Relaxed surfaces of NiCuAs2 (P-3m1)

Miller indices refer to the conventional cell with roughly a = 3.7 Å, c = 5.0 Å. A slab's termination, or an adsorbate's site, needn't be the most stable one. Unless it was free, the lattice is the bulk crystal's, which may come from another functional.

A (10-11) slab (24 As, 12 Cu and 12 Ni atoms), relaxed in r2SCAN:
48
Lattice="6.2316 0 0 -2.2327 7.1181 0 0 0 30.4121" pbc="T T F"
As -0.408 2.006 8.159
As -1.553 5.147 8.203
As 1.499 6.417 8.235
As 3.025 3.049 8.287
Cu 1.792 0.847 8.63
Cu 0.61 4.152 8.738
Ni 3.596 6.987 8.956
Ni 3.953 1.321 9.76
Ni 2.776 4.852 9.87
Cu -0.024 1.961 10.658
Cu -1.216 5.491 10.761
As 2.087 0.642 11.054
As 0.928 4.191 11.131
As 3.782 3.181 11.241
As 2.696 6.801 11.26
Ni 1.741 2.47 12.518
Ni 0.595 6.058 12.515
As -0.214 1.885 13.744
As -1.351 5.443 13.727
Cu 3.802 3.13 13.785
Cu 2.663 6.703 13.802
As 2.66 0.823 14.019
As 1.549 4.396 13.997
Ni 0.644 0.186 15.21
Ni -0.461 3.781 15.202
As 3.755 3.143 16.393
As 2.634 6.689 16.416
Cu 2.613 0.837 16.627
Cu 1.519 4.382 16.61
As 0.397 2.082 16.668
As -0.699 5.642 16.685
Ni 4.674 1.497 17.894
Ni 3.588 5.027 17.897
As 2.633 0.786 19.171
As 1.486 4.284 19.152
As 3.255 6.894 19.281
As 4.328 3.325 19.358
Cu -0.834 5.594 19.651
Cu 0.208 2.006 19.754
Ni 1.406 6.233 20.542
Ni 2.462 2.646 20.652
Ni 0.587 4.098 21.456
Cu 3.572 6.933 21.674
Cu 4.623 3.12 21.782
As 3.39 0.918 22.125
As 2.683 4.668 22.177
As -0.496 5.938 22.209
As 0.592 1.96 22.253

A (10-11) slab (12 As, 6 Cu and 6 Ni atoms), relaxed in r2SCAN with the first 10 atoms held:
24
Lattice="3.73 0 0 1.865 5.946 0 0 0 29.1967" pbc="T T F"
Ni 3.73 0.681 11.279
As 1.865 4.541 12.494
Cu 3.73 2.777 12.635
As 1.865 1.012 12.775
Ni 3.73 4.872 13.991
As 3.73 2.786 15.206
Cu 1.865 1.022 15.347
As 1.865 5.203 15.487
Ni 1.865 3.117 16.703
As 1.865 1.031 17.918
As 3.732 1.671 7.116
As 1.866 4.502 7.234
Cu 1.866 0.021 7.46
Ni 1.867 2.362 8.504
Cu 1.866 4.558 9.748
As 1.866 0.362 9.869
As 3.732 2.742 9.96
As 3.73 3.436 18.137
Cu 1.865 5.19 18.132
Ni 3.729 1.405 19.393
Cu 3.731 3.541 20.666
As 1.868 5.211 20.676
As 1.864 1.932 20.953
Ni 3.733 5.788 21.761

A (20-21) slab (28 As, 14 Cu and 14 Ni atoms), relaxed in r2SCAN with the first 18 atoms held:
56
Lattice="7.4601 0 0 1.865 10.4935 0 0 0 24.897" pbc="T T F"
Cu 1.865 1.38 10.912
Cu 5.595 1.38 10.912
As 1.865 10.206 11.504
As 5.595 10.206 11.504
Ni 1.865 3.755 11.68
Ni 5.595 3.755 11.68
As 3.73 7.798 11.857
As 7.46 7.798 11.857
Cu 1.865 6.13 12.449
Cu 5.595 6.13 12.449
As 3.73 4.462 13.04
As 7.46 4.462 13.04
Ni 1.865 8.505 13.217
Ni 5.595 8.505 13.217
As 1.865 2.054 13.393
As 5.595 2.054 13.393
Cu 3.73 0.386 13.985
Cu 7.46 0.386 13.985
As 5.45 4.296 7.393
As 1.737 3.768 7.525
As 1.755 1.312 7.82
Cu 6.705 2.378 7.925
As 5.376 0.296 8.085
Cu 4.044 2.271 8.123
Ni 3.583 4.65 8.726
Ni 7.39 4.642 8.734
As 1.896 8.652 8.763
As 5.634 8.797 8.81
Ni 7.534 0.506 9.202
Cu 7.377 7.125 9.41
Cu 3.636 7.061 9.49
As 5.508 5.535 9.82
As 1.755 5.501 9.905
Ni 3.745 9.451 10.183
Ni 7.505 9.497 10.192
As 7.443 2.917 10.325
As 3.729 2.997 10.423
As 3.731 9.263 14.474
As 7.477 9.343 14.572
Ni 3.716 2.809 14.714
Ni 7.415 2.763 14.705
As 5.705 6.759 14.992
As 1.952 6.725 15.077
Cu 3.824 5.199 15.407
Cu 7.543 5.135 15.487
Ni 5.521 1.261 15.695
As 1.826 3.463 16.087
As 5.564 3.608 16.134
Ni 3.877 7.61 16.171
Ni 7.531 7.618 16.163
As 7.679 1.47 16.812
Cu 3.416 9.989 16.774
Cu 8.216 9.882 16.972
As 3.84 0.455 17.078
As 5.723 8.492 17.372
As 2.01 7.964 17.504

A (01-11) slab (24 As, 12 Cu and 12 Ni atoms), relaxed in r2SCAN:
48
Lattice="6.2316 0 0 2.2327 7.1181 0 0 0 30.4121" pbc="T T F"
As 6.955 5.693 7.747
As 5.601 2.136 8.136
Cu 4.809 6.332 8.199
Ni 1.193 3.561 8.56
Ni 2.395 7.071 8.617
As 1.994 1.42 8.714
As 3.124 4.801 8.708
Cu 4.251 0.649 9.691
Cu 5.342 4.139 9.717
As 1.333 3.499 10.901
As 2.482 7.037 10.912
Ni 2.231 1.274 11.143
Ni 3.343 4.798 11.134
As 4.235 2.572 11.41
As 5.339 6.148 11.413
Cu 6.455 1.889 12.513
Cu 7.585 5.438 12.523
As 2.476 1.182 13.542
As 3.596 4.734 13.54
Ni 5.574 6.073 13.831
Ni 4.457 2.51 13.854
As 5.343 0.281 14.155
As 6.457 3.838 14.163
Cu 2.466 3.141 15.213
Cu 3.582 6.69 15.199
As 5.823 5.993 16.249
As 4.704 2.431 16.257
Ni 5.59 0.203 16.558
Ni 6.705 3.757 16.581
As 1.339 1.531 16.87
As 2.452 5.097 16.872
Cu 3.592 0.823 17.899
Cu 4.695 4.393 17.889
As 5.812 0.141 19.003
As 6.941 3.683 18.999
Ni 1.584 1.439 19.269
Ni 2.705 5.032 19.278
As 3.566 2.794 19.5
As 4.715 6.331 19.512
Cu 5.796 2.064 20.721
Cu 6.938 5.692 20.695
As 1.821 1.292 21.698
As 2.924 5.029 21.704
Ni 3.653 2.759 21.795
Ni 4.855 6.27 21.852
Cu 1.239 3.498 22.213
As 4.446 0.576 22.276
As 5.325 4.137 22.665

A (01-12) slab (14 As, 7 Cu and 7 Ni atoms), relaxed in r2SCAN:
28
Lattice="3.73 0 0 0 8.1645 0 0 0 26.4002" pbc="T T F"
As 1.865 1.621 7.049
Ni 0 0.138 7.387
As 1.865 6.792 7.35
Cu 1.865 4.382 7.572
As 0 4.069 9.081
Cu 0 6.621 9.177
Ni 1.865 2.552 9.296
As 0 1.098 9.456
As 1.865 6.659 10.949
Ni 0 5.154 11.231
Cu 1.865 1.053 11.272
As 1.865 3.623 11.46
As 0 1.012 12.993
Cu 0 3.586 13.2
Ni 1.865 7.668 13.2
As 0 6.16 13.407
As 1.865 3.55 14.941
Cu 1.865 6.12 15.128
Ni 0 2.018 15.169
As 1.865 0.513 15.451
As 0 6.074 16.944
Ni 1.865 4.621 17.104
Cu 0 0.551 17.223
As 0 3.103 17.319
Cu 1.865 2.791 18.828
Ni 0 7.035 19.013
As 1.865 0.38 19.05
As 1.865 5.552 19.351
